Relaxed crystal structures

Na2PdH5 (P4/mmm), relaxed in r2SCAN:
{"group": "P4/mmm", "cell": {"a": 5.144, "c": 3.522}, "sites": [["Na", "2e", 0, 0.5, 0.5], ["Pd", "1a", 0, 0, 0], ["H", "1b", 0, 0, 0.5], ["H", "4j", 0.2275, 0.2275, 0]]}

Mg2PdH6 (Fm-3m), relaxed in r2SCAN:
{"group": "Fm-3m", "cell": {"a": 6.598}, "sites": [["Mg", "8c", 0.25, 0.25, 0.25], ["Pd", "4a", 0, 0, 0], ["H", "24e", 0.268, 0, 0]]}

Sr2PdH6 (Fm-3m), no spin, relaxed in r2SCAN:
{"group": "Fm-3m", "cell": {"a": 7.609}, "sites": [["Sr", "8c", 0.25, 0.25, 0.25], ["Pd", "4a", 0, 0, 0], ["H", "24e", 0.2323, 0, 0]]}

Na2PdCuH6 (Fm-3m), relaxed in r2SCAN:
{"group": "Fm-3m", "cell": {"a": 7.064}, "sites": [["Na", "8c", 0.25, 0.25, 0.25], ["Pd", "4a", 0, 0, 0], ["Cu", "4b", 0.5, 0.5, 0.5], ["H", "24e", 0.2487, 0, 0]]}

Na2PdCuH6 (Fm-3m), relaxed in PBEsol:
{"group": "Fm-3m", "cell": {"a": 7.053}, "sites": [["Na", "8c", 0.25, 0.25, 0.25], ["Pd", "4a", 0, 0, 0], ["Cu", "4b", 0.5, 0.5, 0.5], ["H", "24e", 0.2485, 0, 0]]}

Na2LiPdH6 (Fm-3m), relaxed in r2SCAN:
{"group": "Fm-3m", "cell": {"a": 7.302}, "sites": [["Na", "8c", 0.25, 0.25, 0.25], ["Pd", "4a", 0, 0, 0], ["Li", "4b", 0.5, 0.5, 0.5], ["H", "24e", 0.2322, 0, 0]]}

Na2PdZnH6 (Fm-3m), relaxed in PBEsol:
{"group": "Fm-3m", "cell": {"a": 7.219}, "sites": [["Na", "8c", 0.25, 0.25, 0.25], ["Pd", "4a", 0, 0, 0], ["Zn", "4b", 0.5, 0.5, 0.5], ["H", "24e", 0.2426, 0, 0]]}

Na2MgPdH6 (Fm-3m), relaxed in PBEsol:
{"group": "Fm-3m", "cell": {"a": 7.469}, "sites": [["Na", "8c", 0.25, 0.25, 0.25], ["Pd", "4a", 0, 0, 0], ["Mg", "4b", 0.5, 0.5, 0.5], ["H", "24e", 0.2336, 0, 0]]}

Na3LiPd2H9 (P-3m1), relaxed in r2SCAN:
{"group": "P-3m1", "cell": {"a": 5.115, "c": 6.236}, "sites": [["Li", "1a", 0, 0, 0], ["Pd", "2d", "1/3", "2/3", 0.3356], ["Na", "1b", 0, 0, 0.5], ["Na", "2d", "1/3", "2/3", 0.838], ["H", "3f", 0.5, 0, 0.5], ["H", "6i", 0.1721, 0.8279, 0.1865]]}

Pd3CuH4 (Pm-3m), relaxed in r2SCAN:
{"group": "Pm-3m", "cell": {"a": 4.048}, "sites": [["Pd", "3c", 0, 0.5, 0.5], ["Cu", "1a", 0, 0, 0], ["H", "1b", 0.5, 0.5, 0.5], ["H", "3d", 0.5, 0, 0]]}

LiPd3H4 (Pm-3m), relaxed in PBEsol:
{"group": "Pm-3m", "cell": {"a": 4.01}, "sites": [["Pd", "3c", 0, 0.5, 0.5], ["Li", "1a", 0, 0, 0], ["H", "1b", 0.5, 0.5, 0.5], ["H", "3d", 0.5, 0, 0]]}

LiPd4H5 (I4/m), relaxed in r2SCAN:
{"group": "I4/m", "cell": {"a": 6.539, "c": 3.995}, "sites": [["Li", "2a", 0, 0, 0], ["Pd", "8h", 0.2077, 0.4026, 0], ["H", "2b", 0, 0, 0.5], ["H", "8h", 0.3138, 0.1397, 0]]}
